Relaxed crystal structures

TlCuMoSe2S2 (C2), relaxed in r2SCAN:
{"group": "C2", "cell": {"a": 11.519, "b": 5.523, "c": 8.663, "beta": 136.48}, "sites": [["Mo", "2a", 0, 0, 0], ["Cu", "2a", 0, 0.4927, 0], ["Tl", "2b", 0, 0.5896, 0.5], ["S", "4c", 0.1481, 0.2337, 0.9877], ["Se", "4c", 0.814, 0.756, 0.6778]]}

CuAuS2 (C2/m), relaxed in r2SCANh:
{"group": "C2/m", "cell": {"a": 8.175, "b": 3.516, "c": 5.978, "beta": 105.21}, "sites": [["Cu", "2a", 0, 0, 0], ["Au", "2d", 0, 0.5, 0.5], ["S", "4i", 0.8606, 0, 0.2587]]}

CuAsS (Imm2), relaxed in r2SCAN:
{"group": "Imm2", "cell": {"a": 11.315, "b": 3.793, "c": 5.39}, "sites": [["As", "2a", 0, 0, 0], ["As", "2b", 0, 0.5, 0.292], ["S", "4c", 0.1687, 0, 0.7697], ["Cu", "4c", 0.3259, 0, 0.0303]]}

Cu2S (Cmc21), relaxed in r2SCAN:
{"group": "Cmc2_1", "cell": {"a": 4.003, "b": 7.538, "c": 6.395}, "sites": [["Cu", "4a", 0, 0.0519, 0], ["Cu", "4a", 0, 0.2569, 0.3347], ["S", "4a", 0, 0.81, 0.1922]]}

CuBSeS (I212121), relaxed in r2SCAN:
{"group": "I2_12_12_1", "cell": {"a": 5.236, "b": 5.032, "c": 9.355}, "sites": [["Cu", "4c", 0, 0.25, 0.3579], ["B", "4c", 0, 0.25, 0.8681], ["S", "4a", 0.3092, 0, 0.25], ["Se", "4b", 0.25, 0.4594, 0]]}

Cu2SiS3 (Cmc21), relaxed in r2SCAN:
{"group": "Cmc2_1", "cell": {"a": 10.912, "b": 6.351, "c": 6.043}, "sites": [["Cu", "8b", 0.1614, 0.3361, 0.005], ["Si", "4a", 0, 0.1691, 0.4761], ["S", "8b", 0.1616, 0.3231, 0.38], ["S", "4a", 0, 0.1552, 0.8479]]}
